Relaxed structures: P21/c Ba3As14(010) on P42/mnm SnO2(110)

1 cell of Ba3As14(010) on 3 of SnO2(110), with [100] along [1-10]; the film is strained by −2.3% and −4.5% in the plane and +3.5% along its normal. The learned potential PET-MAD placed the film on the substrate, for up to three pairs of terminations. DFT then relaxed up to 6 Å on each side of the interface, with the rest of the substrate held and the rest of the film rigid, and the same atoms of each slab alone.

The strained slab of P21/c Ba3As14(010) alone (56 As and 12 Ba atoms), relaxed in r2SCAN+rVV10:
68
Lattice="0 6.7203 0 -9.6145 0 0 0 0 43.2" pbc="T T F"
As -7.17 6.7 6.934
As -8.585 1.688 7.883
As -0.977 0.374 8.314
As -7.345 5.027 8.587
Ba -4.68 0.583 8.966
As -9.593 5.337 9.555
As -7.442 1.851 10.1
As -7.661 6.289 10.834
Ba -0.869 2.234 11.047
As -4.016 4.793 11.041
As -4.099 2.553 11.852
As -2.144 5.964 12.114
As -4.487 6.226 13.043
Ba -7.035 3.533 13.141
As -1.09 4.421 13.577
As -3.018 2.988 14.013
As -9.304 1.319 14.148
As -4.49 4.67 14.885
As -7.832 6.349 15.012
As -5.897 1.055 15.456
Ba -2.19 0.117 15.844
As -9.26 2.878 15.999
As -6.94 2.627 16.902
As -8.912 5.971 17.198
As -8.807 1.497 18.05
As -2.69 2.941 18.067
Ba -5.763 5.587 18.059
As -2.605 5.194 18.909
As -4.563 1.808 19.211
As -2.249 1.577 20.133
Ba -9.333 4.327 20.273
As -5.62 3.38 20.647
As -3.696 4.819 21.087
As -7.02 6.495 21.219
As -2.222 3.148 21.976
As -8.499 1.456 22.096
As -0.812 0.024 22.541
Ba -4.523 0.968 22.917
As -7.054 4.935 23.07
As -9.371 5.172 23.983
As -7.407 1.834 24.277
Ba -0.951 2.228 25.133
As -4 4.859 25.143
As -7.502 6.305 25.131
As -4.105 2.609 25.992
As -2.131 5.987 26.285
As -4.454 6.233 27.194
Ba -6.994 3.475 27.351
As -1.09 4.421 27.739
As -3.018 2.988 28.175
As -9.304 1.319 28.31
As -4.49 4.67 29.047
As -7.832 6.349 29.174
As -5.897 1.055 29.618
Ba -2.19 0.117 30.006
As -9.293 2.881 30.152
As -6.948 2.64 31.043
As -8.889 5.934 31.356
Ba -5.678 5.595 32.072
As -8.827 1.451 32.156
As -2.838 2.853 32.379
As -2.652 5.151 33.062
As -4.77 1.909 33.647
Ba -9.475 3.952 34.201
As -2.516 1.64 34.626
As -5.789 3.717 34.806
As -3.777 5.017 35.265
As -2.324 3.333 36.246
